Relaxed point defects in Si3P2S3 (Fm-3m)

Each is one defect in a periodic cell, named by the atoms that it adds and removes. Nearby atoms may have rearranged, and its site needn't be the most stable one. Unless it was free, the lattice is the bulk crystal's, which may come from another functional.

S in place of one P atom (P31S49Si48, charge +1), relaxed in r2SCAN:
128
Lattice="0 15.447 0 -15.447 0 0 0 0 15.447" pbc="T T T"
S -2.721 2.694 0.021
S -5.027 5.033 0.006
S -10.413 10.419 0.005
S -5.018 10.428 0.009
S -12.752 12.725 0.023
S -2.695 12.751 0.01
Si -11.587 3.859 1.348
Si -3.876 3.871 1.39
Si -11.575 11.569 1.39
Si -3.857 11.589 1.389
P -10.21 2.446 2.448
P -12.999 5.236 2.449
P -5.283 2.48 2.488
P -2.473 5.265 2.472
P -12.964 10.161 2.49
P -2.459 10.188 2.47
P -10.179 12.972 2.471
P -5.258 12.987 2.47
S -2.72 0.016 2.704
S -0.012 2.701 2.705
S -7.745 5.057 2.741
S -10.388 7.699 2.743
S -5.021 7.73 2.709
S -7.715 10.425 2.71
S -15.429 12.725 2.704
S -12.746 15.431 2.704
Si -9.065 3.789 3.792
Si -11.655 6.379 3.795
Si -11.586 1.345 3.862
Si -3.875 1.385 3.879
Si -14.098 3.86 3.864
Si -6.315 3.893 3.898
Si -1.41 3.863 3.868
Si -3.859 6.356 3.872
Si -11.552 9.128 3.9
Si -3.86 9.122 3.872
Si -14.06 11.57 3.88
Si -9.089 11.587 3.873
Si -6.324 11.586 3.873
Si -1.383 11.583 3.872
Si -11.583 14.033 3.867
Si -3.863 14.062 3.871
S -5.026 0 5.041
S -0.004 5.024 5.027
S -2.698 7.731 5.034
S 0.001 10.419 5.041
S -7.714 12.748 5.034
S -10.421 15.44 5.025
S -7.746 2.736 5.059
S -10.297 5.146 5.146
S -12.708 7.697 5.062
P -12.998 2.446 5.239
P -2.471 2.467 5.272
P -5.254 5.287 5.292
P -10.158 10.192 5.293
P -5.255 10.19 5.277
P -12.979 12.975 5.273
P -2.456 12.989 5.266
Si -11.656 3.79 6.382
Si -3.859 3.866 6.362
Si -11.579 11.587 6.362
Si -3.854 11.592 6.353
S -10.387 2.737 7.701
S -5.019 2.702 7.736
S -2.698 5.029 7.734
S -12.709 5.059 7.7
S -12.744 10.427 7.736
S -2.694 10.43 7.733
S -10.417 12.749 7.735
S -5.016 12.753 7.732
Si -11.55 3.897 9.13
Si -3.858 3.867 9.126
Si -11.579 11.588 9.126
Si -3.856 11.59 9.12
P -12.96 2.486 10.164
P -2.458 2.466 10.195
P -10.157 5.289 10.194
P -5.253 5.272 10.196
P -10.175 10.193 10.196
P -5.256 10.191 10.196
P -12.98 12.989 10.194
P -2.458 12.99 10.196
S -10.411 0.002 10.426
S -5.017 0.004 10.434
S -7.715 2.704 10.43
S -15.444 5.035 10.425
S -12.742 7.731 10.429
S -2.692 7.728 10.437
S -15.442 10.43 10.434
S -7.718 12.754 10.437
Si -11.573 1.387 11.576
Si -3.856 1.385 11.595
Si -14.059 3.874 11.575
Si -9.089 3.868 11.591
Si -6.323 3.867 11.591
Si -1.381 3.866 11.59
Si -3.852 6.347 11.598
Si -11.578 6.358 11.591
Si -11.579 9.123 11.591
Si -3.856 9.116 11.595
Si -14.062 11.591 11.594
Si -9.099 11.594 11.599
Si -6.331 11.591 11.596
Si -1.382 11.591 11.595
Si -11.581 14.065 11.591
Si -3.856 14.064 11.595
S -12.749 0.019 12.731
S -15.427 2.697 12.731
S -2.694 0.005 12.755
S -7.714 5.03 12.752
S -10.416 7.732 12.751
S -5.015 7.727 12.758
S -7.719 10.432 12.758
S -15.442 12.752 12.755
P -10.177 2.467 12.979
P -5.257 2.465 12.991
P -12.979 5.27 12.979
P -2.454 5.261 12.997
P -12.981 10.189 12.991
P -2.457 10.192 12.995
P -10.185 12.992 12.998
P -5.255 12.99 12.995
Si -11.583 3.864 14.038
Si -3.862 3.865 14.068
Si -11.582 11.585 14.069
Si -3.856 11.591 14.07
S -12.746 2.701 15.435
S -10.422 5.025 15.444

P in place of one S atom (P33S47Si48, charge -1), relaxed in r2SCAN:
128
Lattice="0 15.447 0 -15.447 0 0 0 0 15.447" pbc="T T T"
S -12.743 2.72 0.002
S -2.705 2.718 0.002
S -10.403 5.019 0.005
S -5.044 5.018 0.004
S -10.426 10.431 0.004
S -5.02 10.431 0.005
S -12.745 12.754 0.008
S -2.701 12.755 0.007
Si -11.593 3.886 1.406
Si -3.854 3.885 1.405
Si -11.584 11.591 1.397
Si -3.861 11.592 1.397
P -10.199 2.467 2.476
P -5.246 2.465 2.476
P -12.975 5.267 2.483
P -2.472 5.267 2.48
P -12.973 10.193 2.477
P -2.472 10.193 2.477
P -10.188 12.987 2.473
P -5.256 12.988 2.474
P 0.001 2.573 2.566
S -12.755 0.003 2.726
S -2.686 0.003 2.727
S -7.721 5.014 2.7
S -10.394 7.744 2.718
S -5.051 7.742 2.719
S -7.723 10.428 2.714
S 0.001 12.75 2.715
Si -14.134 3.793 3.787
Si -1.311 3.795 3.785
Si -11.6 1.403 3.891
Si -3.842 1.403 3.891
Si -9.11 3.861 3.868
Si -6.335 3.86 3.868
Si -11.57 6.328 3.854
Si -3.875 6.327 3.854
Si -11.571 9.104 3.873
Si -3.873 9.104 3.872
Si -14.059 11.588 3.871
Si -9.108 11.593 3.869
Si -6.337 11.594 3.869
Si -1.386 11.588 3.871
Si -11.581 14.08 3.869
Si -3.862 14.081 3.869
S -10.415 0.001 5.029
S -5.029 0.002 5.029
S -7.723 2.694 5.024
S 0.001 5.008 4.994
S -12.731 7.724 5.022
S -2.714 7.724 5.022
S 0.001 10.425 5.027
S -7.723 12.761 5.023
P -12.982 2.488 5.266
P -2.461 2.489 5.266
P -10.169 5.268 5.269
P -5.276 5.268 5.27
P -10.183 10.2 5.271
P -5.262 10.2 5.27
P -12.977 12.986 5.265
P -2.468 12.985 5.266
Si -11.576 3.858 6.328
Si -3.868 3.858 6.328
Si -11.584 11.593 6.344
Si -3.862 11.592 6.344
S -10.404 2.719 7.744
S -5.041 2.719 7.744
S -12.737 5.026 7.725
S -2.707 5.026 7.725
S -12.742 10.428 7.734
S -2.704 10.427 7.733
S -10.428 12.757 7.734
S -5.018 12.756 7.735
Si -11.578 3.876 9.105
Si -3.867 3.876 9.104
Si -11.585 11.593 9.114
Si -3.86 11.592 9.114
P -12.976 2.479 10.197
P -2.469 2.48 10.196
P -10.187 5.272 10.199
P -5.257 5.272 10.199
P -10.188 10.197 10.197
P -5.258 10.197 10.197
P -12.984 12.989 10.196
P -2.462 12.988 10.196
S -10.427 0.003 10.427
S -5.018 0.002 10.426
S -7.722 2.718 10.42
S 0.001 5.03 10.437
S -12.744 7.733 10.433
S -2.702 7.733 10.434
S 0.001 10.432 10.432
S -7.722 12.754 10.434
Si -11.582 1.397 11.589
Si -3.862 1.396 11.588
Si -14.059 3.871 11.597
Si -9.108 3.87 11.589
Si -6.337 3.871 11.588
Si -1.387 3.871 11.597
Si -11.583 6.344 11.596
Si -3.862 6.344 11.597
Si -11.585 9.115 11.594
Si -3.86 9.115 11.594
Si -14.061 11.593 11.593
Si -9.109 11.594 11.594
Si -6.337 11.594 11.594
Si -1.384 11.593 11.593
Si -11.586 14.072 11.592
Si -3.86 14.071 11.592
S -12.742 0.008 12.753
S -2.703 0.008 12.753
S 0 2.715 12.759
S -7.722 5.025 12.755
S -10.426 7.737 12.758
S -5.019 7.736 12.759
S -7.723 10.433 12.755
S 0.001 12.754 12.754
P -10.182 2.47 12.983
P -5.263 2.469 12.981
P -12.972 5.263 12.993
P -2.474 5.263 12.994
P -12.984 10.197 12.99
P -2.462 10.197 12.991
P -10.189 12.99 12.99
P -5.256 12.99 12.99
Si -11.571 3.866 14.08
Si -3.875 3.865 14.08
Si -11.586 11.593 14.072
Si -3.859 11.593 14.073
